Relaxed structures: amorphous Si95B5 oxynitride with 62% N

A learned potential made each cell by melting and quenching, and DFT then relaxed it at 0 K.

A cell of the glass, with its volume free (B2N38O24Si39), relaxed in r2SCAN+rVV10:
103
Lattice="10.8726 0 0 0 10.8726 0 0 0 10.8726" pbc="T T T"
N 0.321 8.303 0.002
Si 1.885 7.733 0.3
N 9.036 2.09 0.505
Si 10.553 2.689 0.629
N 2.143 6.036 0.554
N 3.148 3.601 0.8
Si 8.491 7.428 0.932
Si 10.327 9.505 0.885
O 9.136 5.884 1.082
Si 7.613 5.228 1.225
O 2.548 8.861 1.292
Si 1.93 4.567 1.35
N 4.485 1.77 1.524
N 6.955 6.83 1.453
N 0.33 3.889 1.582
N 9.085 8.808 1.81
O 0.419 10.376 1.865
Si 1.85 9.779 2.424
Si 3.855 3.217 2.455
O 7.382 4.383 2.616
O 4.922 8.388 2.592
O 4.846 4.484 2.726
Si 6.236 7.405 2.834
Si 4.254 0.872 2.926
N 2.24 3.974 3.144
B 5.741 9.391 3.068
N 2.645 0.243 3.16
Si 0.464 3.471 3.258
O 10.453 2.116 3.444
Si 8.601 9.331 3.404
N 5.544 10.739 3.351
N 7.015 8.789 3.492
N 1.466 8.695 3.649
Si 6.14 4.731 3.677
N 4.156 2.242 3.978
O 6.114 6.313 3.992
N 8.432 0.097 4.06
O 2.506 6.371 4.263
O 9.651 8.642 4.453
Si 6.696 0.092 4.625
Si 9.871 1.015 4.574
N 0.31 4.543 4.588
Si 2.091 4.879 4.654
Si 2.024 0.594 4.776
Si 2.352 7.868 4.834
Si 0.278 9.135 4.792
N 0.361 10.837 4.865
O 6.446 1.574 5.19
N 5.966 4.05 5.222
O 3.826 8.378 5.25
Si 5.135 2.546 5.323
O 1.611 2.114 5.362
O 3.153 10.845 5.782
Si 10.076 4.861 5.86
N 1.134 8.276 6.032
N 5.928 10.013 5.96
N 9.822 2.023 6.058
N 2.775 4.693 6.237
N 8.415 4.812 6.224
Si 4.23 9.654 6.178
N 10.001 6.478 6.295
Si 0.568 2.316 6.631
Si 6.896 4.219 6.714
O 8.179 0.186 6.806
B 8.648 6.195 6.809
N 4.519 2.604 6.978
O 0.368 3.985 7.124
Si 0.13 7.499 7.16
Si 8.584 1.71 7.258
Si 4.092 4.252 7.408
Si 6.834 10.364 7.356
N 7.229 2.722 7.527
Si 1.725 5.01 7.576
N 7.87 6.836 7.708
O 3.935 9.263 7.72
O 1.276 1.6 7.862
N 5.702 4.86 7.879
O 1.055 6.4 7.966
Si 5.696 2.167 8.238
N 10.123 8.534 8.207
N 5.936 0.518 8.435
O 9.366 1.528 8.636
N 2.946 4.756 8.72
Si 8.379 8.055 8.668
N 7.131 9.285 8.661
N 1.703 10.147 9.235
Si 3.289 9.238 9.256
Si 1.681 1.024 9.363
Si 0.149 9.321 9.45
Si 5.816 10.044 9.461
N 5.251 2.963 9.733
Si 5.815 4.612 9.661
N 2.813 7.644 9.71
O 3.156 1.473 9.815
Si 3.233 5.987 9.985
Si 9.698 1.123 10.154
O 4.795 5.708 10.312
O 8.476 7.781 10.259
N 4.51 9.727 10.322
N 9.88 10.331 10.316
N 0.524 1.764 10.373
O 7.127 4.673 10.641
Si 4.028 2.385 10.849

A cell of the glass, with its volume free (B2N38O22Si38), relaxed in r2SCAN+rVV10:
100
Lattice="10.3411 0 0 0 10.3411 0 0 0 10.3411" pbc="T T T"
Si 1.564 8.912 0.161
Si 9.274 9.193 0.198
N 8.773 3.107 0.268
N 6.191 2.2 0.362
N 8.848 5.972 0.404
N 2.9 7.901 0.495
Si 9.727 4.485 0.64
Si 9.242 1.634 0.96
Si 6.387 8.291 1.371
N 8.036 8.985 1.421
Si 3.168 4.087 1.515
Si 1.586 0.528 1.569
O 2.613 5.566 1.639
N 0.508 9.355 1.565
N 0.49 1.848 1.678
Si 5.409 2.445 1.739
N 4.814 4.12 1.853
Si 8.093 6.045 1.94
O 4.213 1.349 1.996
N 6.503 6.693 2.04
Si 2.732 7.072 2.033
N 8.263 1.316 2.337
N 0.072 4.566 2.307
N 5.82 9.563 2.4
N 7.485 4.468 2.563
Si 5.914 5.17 2.566
Si 7.547 10.1 2.652
Si 0.79 3.079 2.791
N 2.491 3.16 2.78
N 2.536 10.025 2.842
Si 4.343 0.025 2.945
O 4.031 7.323 3.024
Si 7.681 2.808 3.137
O 9.066 6.692 3.099
N 1.367 7.274 3.059
Si 1.079 8.969 3.168
O 6.13 2.369 3.255
Si 0.167 6.047 3.472
O 5.438 5.573 4.304
N 7.794 9.661 4.319
O 0.136 9.402 4.399
N 0.75 2.735 4.481
O 8.459 2.943 4.546
Si 2.445 3.092 4.512
N 4.874 0.164 4.576
Si 4.426 7.011 4.568
O 2.752 4.625 4.945
Si 6.269 9.634 5.133
N 0.298 5.812 5.26
N 5.494 8.053 5.409
Si 9.192 9.821 5.375
Si 9.723 2.548 5.493
N 3.313 2.214 5.64
O 7.868 5.371 5.571
Si 6.296 4.982 5.712
N 3.091 6.926 5.655
Si 3.889 0.615 5.894
O 9.507 0.997 5.895
O 5.839 3.447 5.885
Si 1.956 5.602 5.974
O 2.864 9.716 6.12
Si 9.305 5.347 6.378
O 6.889 10.329 6.493
Si 4.569 2.77 6.74
N 9.743 3.714 6.821
Si 2.901 8.235 6.77
N 9.295 8.79 6.813
N 5.626 5.806 7.005
Si 5.424 7.493 7.047
N 4.818 1.162 7.237
O 1.436 7.835 7.286
N 1.911 4.812 7.591
O 0.872 0.051 7.835
Si 6.373 0.795 7.838
Si 8.315 7.827 7.839
N 6.699 8.074 7.84
Si 0.34 8.871 7.841
N 9.036 6.265 7.917
N 4.063 8.072 7.986
N 4.361 3.708 8.104
Si 0.532 3.862 8.121
O 7.252 2.12 8.242
Si 5.45 4.973 8.506
O 0.916 2.413 8.724
Si 3.115 4.544 8.903
B 6.591 8.798 9.149
O 6.42 10.174 9.107
Si 0.727 0.894 9.22
O 6.833 4.493 9.183
B 9.377 5.826 9.309
N 0.068 4.832 9.445
N 4.226 5.798 9.431
O 8.199 8.502 9.393
N 0.25 8.437 9.527
Si 7.225 2.947 9.708
Si 4.197 7.509 9.656
N 9.522 0.525 10.039
N 1.998 0.265 10.245
N 5.702 8.119 10.178
O 2.703 3.733 10.302

A cell of the glass, with its volume free (B2N36O23Si37), relaxed in r2SCAN+rVV10:
98
Lattice="10.4651 0 0 0 10.4651 0 0 0 10.4651" pbc="T T T"
O 9.376 6.931 0.096
Si 3.449 1.305 0.233
Si 2.748 6.425 0.163
O 0.628 8.486 0.192
O 7.518 0.67 0.358
N 2.397 10.398 0.392
Si 9.031 0.278 0.744
O 4.925 0.841 0.712
Si 6.34 1.619 0.919
N 2.611 2.652 0.927
O 8.177 4.25 0.984
Si 8.84 7.621 1.511
O 9.523 1.51 1.734
N 2.475 6.935 1.733
N 8.823 9.342 1.743
Si 2.29 10.237 2.131
N 7.536 6.683 2.172
Si 7.783 4.948 2.423
O 6.465 1.958 2.517
O 0.631 5.105 2.462
Si 2.602 2.763 2.6
N 10.175 7.537 2.615
Si 1.093 6.622 2.672
N 0.711 10.3 2.797
N 3.05 1.161 2.86
Si 0.041 1.41 3.04
O 3.673 3.905 3.12
Si 9.969 9.139 3.12
N 3.281 9.227 3.136
Si 3.284 7.538 3.16
N 1.011 2.774 3.261
O 6.004 8.855 3.324
N 4.737 6.645 3.367
Si 6.38 7.255 3.383
N 6.428 4.735 3.616
Si 0.177 4.186 3.747
N 8.897 4.282 3.657
Si 4.691 4.986 3.864
Si 6.419 1.501 4.083
N 1.925 7.025 4.137
Si 3.471 0.179 4.164
O 9.761 1.391 4.483
N 7.444 0.237 4.556
N 5.045 0.573 4.619
Si 7.609 4.165 4.803
Si 6.13 9.665 4.752
N 7.17 7.335 4.933
N 9.509 9.176 4.853
O 6.959 2.68 5.067
O 9.81 6.536 5.07
N 1.031 4.708 5.207
O 2.297 0.173 5.335
Si 8.919 0.302 5.339
N 3.949 5.007 5.437
Si 0.932 6.468 5.384
Si 8.783 7.711 5.458
Si 2.491 4.186 5.961
O 2.649 2.601 6.131
N 7.868 4.814 6.343
N 5.86 9.095 6.382
Si 6.585 7.516 6.584
Si 2.37 1.099 6.69
O 0.961 7.51 6.675
Si 3.914 6.071 6.84
N 8.796 0.918 6.96
N 8.283 7.431 7.148
N 5.596 6.224 7.243
N 3.355 7.662 7.188
O 3.763 0.481 7.272
B 1.976 8.109 7.344
N 2.547 5.121 7.439
Si 6.576 4.804 7.516
O 0.982 1.205 7.609
N 6.076 3.226 7.564
Si 8.702 5.772 7.578
Si 5.218 10.237 7.557
Si 7.505 1.924 7.653
O 10.239 5.356 7.768
N 6.221 0.937 8.213
Si 9.888 1.293 8.324
Si 1.186 5.176 8.52
N 1.981 9.073 8.461
Si 3.595 8.417 8.732
N 8.691 2.548 8.835
N 7.661 5.152 8.844
Si 5.387 2.368 8.858
O 4.895 9.322 8.859
N 3.724 2.289 9.24
O 1.303 3.717 9.247
N 10.124 0.255 9.73
N 1.245 6.362 9.75
Si 1.145 9.767 9.81
Si 7.807 3.769 9.893
Si 2.753 3.525 9.985
O 3.8 7.45 9.988
N 6.295 2.934 10.258
O 3.418 4.97 10.31
B 0.22 7.248 10.255

A cell of the glass, with its volume free (B2N38O22Si38), relaxed in r2SCAN+rVV10:
100
Lattice="10.4981 0 0 0 10.4981 0 0 0 10.4981" pbc="T T T"
O 7.329 4.457 0.01
N 10.143 7.88 0.131
N 4.964 9.45 0.072
N 7.678 8.069 0.241
O 1.472 6.098 0.369
B 3.465 9.494 0.367
Si 1.324 7.817 0.506
O 10.396 1.816 0.579
O 5.233 6.931 0.704
Si 6.104 8.343 0.863
Si 2.049 4.099 1.2
O 2.297 2.482 1.324
Si 8.898 7.402 1.31
N 2.928 10.352 1.381
Si 7.585 4.457 1.572
N 3.577 4.67 1.706
N 8.743 5.76 1.824
Si 10.134 2.715 1.88
Si 4.8 5.895 1.85
N 0.516 4.144 2.009
Si 3.152 1.358 2.062
N 8.408 2.99 2.084
N 1.558 8.228 2.121
O 4.609 2.058 2.34
N 6.025 4.684 2.259
Si 4.71 3.654 2.631
N 6.441 8.462 2.627
O 7.909 0.185 2.656
N 9.264 8.306 2.781
Si 9.976 5.185 2.899
Si 2.424 9.519 2.922
O 4.39 6.808 3.149
Si 8.456 1.613 3.165
N 10.205 1.706 3.251
Si 7.895 9.17 3.333
Si 0.4 8.038 3.425
O 2.275 1.043 3.482
Si 5.042 8.214 3.619
N 4.034 9.601 3.554
N 0.412 6.34 3.749
O 4.435 3.89 4.202
N 1.341 9.179 4.316
Si 0.981 1.71 4.353
N 9.182 4.654 4.384
N 7.827 1.864 4.688
O 1.605 3.172 4.782
Si 9.991 6.021 5.147
N 7.885 9.392 5.078
Si 4.456 9.995 5.197
Si 8.28 3.426 5.297
N 5.079 8.39 5.33
O 5.701 0.495 5.593
Si 7.355 0.463 5.621
Si 5.079 4.108 5.668
N 6.814 4.158 5.707
N 0.539 0.833 5.802
N 9.895 7.647 5.754
Si 1.559 9.912 5.864
O 3.106 10.475 5.925
Si 2.359 3.783 6.099
O 2.503 5.434 6.067
Si 8.387 8.225 6.411
N 3.913 3.177 6.547
N 5.081 5.619 6.534
N 9.306 2.995 6.623
Si 5.25 7.32 6.586
O 10.097 5.479 6.655
N 7.035 7.156 6.717
Si 6.81 5.441 6.88
Si 9.871 1.401 6.964
N 8.286 0.565 7.081
N 1.466 8.97 7.301
N 1.306 3.578 7.438
Si 0.263 7.706 7.389
Si 10.182 4.132 7.486
Si 3.026 6.026 7.55
N 3.884 7.515 7.67
N 9.214 8.239 8.022
O 7.586 4.809 8.127
N 1.386 6.552 8.237
Si 4.151 3.295 8.28
Si 2.882 8.75 8.363
O 3.941 10.016 8.423
N 0.202 1.52 8.559
O 3.483 4.846 8.601
O 6.232 10.349 8.622
Si 7.612 0.653 8.674
Si 1.54 2.583 8.779
N 5.636 3.006 8.8
O 3.07 2.171 8.918
O 10.017 4.714 9.035
Si 7.103 3.587 9.176
B 5.064 9.964 9.223
N 8.095 2.181 9.327
Si 0.947 5.421 9.451
Si 8.946 8.684 9.666
N 8.768 10.364 9.723
Si 9.536 1.368 9.816
O 1.566 3.904 10.019
N 2.528 8.63 10.076

A cell of the glass, with its volume free (B2N36O23Si37), relaxed in r2SCAN+rVV10:
98
Lattice="10.5023 0 0 0 10.5023 0 0 0 10.5023" pbc="T T T"
Si 5.397 5.183 0.011
N 5.482 8.688 0.12
Si 3.788 9.153 0.299
N 8.44 4.851 0.489
O 2.778 7.948 0.457
N 8.182 9.535 0.476
Si 4.968 2.239 0.644
N 2.244 3.379 0.587
Si 9.375 3.508 0.901
O 0.037 8.059 0.855
Si 1.437 7.273 0.98
N 0.159 0.152 1.113
Si 6.85 8.635 1.2
O 3.16 10.38 1.173
O 6.057 1.205 1.337
O 8.321 2.39 1.402
O 5.823 5.608 1.497
Si 9.644 9.311 1.45
Si 7.452 5.583 1.671
N 7.793 7.229 1.673
B 2.692 2.691 1.75
Si 1.727 0.199 2.015
N 4.106 2.743 2.097
O 10.383 3.898 2.064
Si 7.194 1.732 2.375
O 1.864 1.791 2.363
O 1.781 6.905 2.484
O 6.208 9.186 2.644
O 7.846 4.723 2.993
N 9.2 8.952 3.137
O 8.089 0.745 3.238
Si 8.545 7.358 3.237
N 1.56 9.617 3.186
Si 10.207 4.504 3.547
N 9.781 6.228 3.565
N 6.423 2.697 3.661
Si 4.653 2.713 3.755
Si 0.936 6.647 3.83
N 1.294 4.944 3.983
N 7.103 7.155 4.19
Si 6.289 8.68 4.188
Si 7.692 3.715 4.287
Si 8.761 10.212 4.271
N 9.396 3.243 4.515
O 3.884 3.978 4.541
O 4.117 1.453 4.692
Si 1.158 9.587 4.744
O 4.848 8.536 4.941
Si 2.317 4.155 5.025
N 10.173 0.348 5.068
N 1.171 7.774 5.121
N 7.391 9.64 5.228
N 1.695 2.535 5.333
Si 10.453 2.087 5.477
O 7.3 4.662 5.539
Si 7.04 6.261 5.651
Si 2.878 1.279 5.763
O 2.209 10.302 5.782
O 5.499 6.354 6.193
Si 4.715 7.767 6.401
N 1.919 5.142 6.458
Si 1.696 6.963 6.565
N 8.097 7.209 6.6
Si 7.38 8.842 6.774
O 3.209 7.514 6.91
N 10.42 2.658 7.163
N 3.334 1.456 7.398
Si 1.092 3.975 7.441
N 5.755 8.688 7.436
O 5.164 3.516 7.717
N 0.507 7.36 7.768
Si 9.24 7.638 7.783
N 8.523 9.186 8.01
Si 3.867 2.759 8.341
O 0.043 4.816 8.338
N 8.045 3.729 8.528
Si 9.362 2.617 8.552
N 2.292 3.658 8.74
Si 6.361 3.853 8.78
O 6.542 0.088 9.037
Si 3.057 0.659 8.955
Si 5.424 9.379 8.961
Si 0.213 6.25 9.068
N 3.73 9.638 9.131
N 9.123 1.005 9.191
N 6.412 5.589 9.174
N 9.078 6.688 9.194
Si 8.094 5.352 9.406
Si 8.098 10.185 9.355
N 1.566 1.224 9.574
N 4.14 1.774 9.722
B 1.537 2.711 9.928
N 10.383 2.869 10.087
Si 0.012 1.047 10.2
Si 2.462 4.771 10.187
O 3.862 5.551 10.214
N 5.775 3.523 10.375
N 1.251 5.966 10.358

A cell of the glass, with its volume free (B2N38O24Si39), relaxed in r2SCAN+rVV10:
103
Lattice="10.7826 0 0 0 10.7826 0 0 0 10.7826" pbc="T T T"
N 6.183 0.522 0.007
N 9.916 4.742 0.038
O 7.746 3.009 0.058
Si 5.787 4.765 0.123
Si 3.221 3.928 0.479
N 4.959 3.365 0.587
Si 6.621 9.781 0.785
B 9.001 0.017 1.047
Si 5.492 1.703 1.147
N 2.191 2.894 1.331
Si 2.579 1.237 1.504
Si 8.276 2.54 1.531
N 3.171 5.337 1.509
Si 1.722 6.34 1.505
N 9.493 1.313 1.61
O 5.371 9.422 1.742
O 7.955 10.129 1.7
O 1.86 7.913 1.933
N 4.208 0.966 2.093
N 6.794 1.962 2.207
O 8.725 3.895 2.251
N 0.738 5.31 2.468
N 1.414 0.8 2.768
Si 1.619 3.807 2.754
Si 10.577 1.516 2.945
Si 10.02 4.559 2.977
Si 3.83 5.332 3.104
Si 4.752 10.219 3.052
N 0.167 3.124 3.372
Si 2.397 8.276 3.438
N 5.495 5.459 3.636
N 3.42 6.929 3.682
N 3.002 3.978 3.812
N 3.188 9.821 3.757
Si 6.74 1.765 3.869
O 9.201 5.548 3.976
N 5.577 8.505 4.104
N 6.044 0.219 4.196
O 9.749 0.898 4.217
Si 2.219 0.432 4.272
O 1.027 8.4 4.336
Si 4.954 6.983 4.425
N 7.337 3.031 4.658
Si 6.338 4.369 4.814
Si 6.448 9.541 4.958
N 3.224 1.545 5.332
Si 3.496 3.274 5.32
O 5.048 3.651 5.529
Si 8.867 5.841 5.53
N 1.102 0.435 5.662
O 1.561 6.313 5.731
Si 0.582 7.637 5.697
Si 10.18 0.671 5.78
N 9.619 7.38 5.845
N 7.13 5.602 5.89
N 4.55 6.539 6.046
O 9.664 9.984 6.056
O 9.85 4.822 6.313
N 7.276 9.023 6.272
Si 2.964 5.907 6.48
N 2.805 4.18 6.63
Si 2.295 1.006 6.718
O 9.437 1.758 6.741
Si 8.965 8.72 6.665
Si 5.891 6.077 7.047
N 1.061 8.38 7.129
Si 10.148 4.757 7.9
Si 6.902 8.833 7.941
O 2.771 10.454 7.93
N 2.31 1.976 8.075
Si 8.701 2.23 8.142
Si 2.179 3.637 8.14
O 5.168 4.992 8.069
N 2.835 6.434 8.126
O 0.593 3.775 8.176
N 6.305 7.268 8.236
O 7.162 1.616 8.255
N 8.589 8.769 8.343
Si 1.264 9.586 8.297
Si 1.347 7.215 8.426
O 5.968 10.05 8.408
N 8.71 3.935 8.456
N 10.685 6.267 8.575
N 0.225 10.765 8.585
O 4.605 1.369 8.957
Si 6.09 0.74 9.097
Si 3.068 0.923 9.135
Si 3.949 5.561 9.064
O 9.465 1.59 9.407
B 10.052 0.343 9.5
O 1.618 8.484 9.466
N 3.017 4.201 9.582
Si 6.408 6.952 9.93
Si 8.823 8.729 10.045
Si 8.514 4.302 10.136
Si 10.477 6.164 10.296
N 7.224 5.457 10.418
N 4.88 6.171 10.398
N 7.088 8.452 10.547
N 9.411 10.266 10.572
O 2.621 0.691 10.675
O 9.654 7.525 10.703
O 1.256 6.353 10.756
